Relaxed surfaces of MnHf3Se7 (R-3)

Miller indices refer to the conventional cell with roughly a = 10.0 Å, c = 19.6 Å. A slab's termination, or an adsorbate's site, needn't be the most stable one. Unless it was free, the lattice is the bulk crystal's, which may come from another functional.

A (0001) slab (12 Hf, 4 Mn and 28 Se atoms), relaxed in r2SCAN+rVV10 with the first 16 atoms held:
44
Lattice="10.0895 0 0 -5.0447 8.7377 0 0 0 25.8763" pbc="T T F"
Se -0.756 2.047 11.275
Se 0 5.825 11.27
Se 3.65 7.059 11.275
Se -2.894 8.369 11.275
Se 5.806 0.632 11.377
Se 2.689 3.394 11.377
Se 6.639 4.712 11.377
Mn 5.045 2.913 12.017
Mn 0 5.825 13.859
Se -1.595 4.026 14.499
Se 2.356 5.344 14.499
Se -0.761 8.106 14.499
Se 7.938 0.369 14.601
Se 1.395 1.678 14.601
Se 5.045 2.913 14.606
Se 5.801 6.691 14.601
Se 0 0 8.208
Se 3.52 1.194 8.154
Se 7.296 2.451 8.154
Se 0.752 3.773 8.238
Se 4.319 5.093 8.154
Se -2.153 6.201 8.238
Se 1.402 7.502 8.238
Mn 5.045 2.913 9.245
Hf 7.934 0.425 9.726
Hf 1.446 1.654 9.726
Hf -1.467 4.085 9.707
Hf 2.241 5.425 9.707
Hf 5.754 6.659 9.726
Hf -0.774 7.966 9.707
Hf 5.819 0.772 16.169
Hf -0.709 2.079 16.15
Hf 2.804 3.313 16.169
Hf 6.512 4.653 16.169
Hf 3.599 7.084 16.15
Hf -2.889 8.313 16.15
Mn 0 5.825 16.631
Se 3.643 1.235 17.638
Se 7.198 2.537 17.638
Se 4.293 4.965 17.638
Se 0 0 17.668
Se 0.726 3.645 17.723
Se -2.251 6.287 17.723
Se 1.525 7.544 17.723
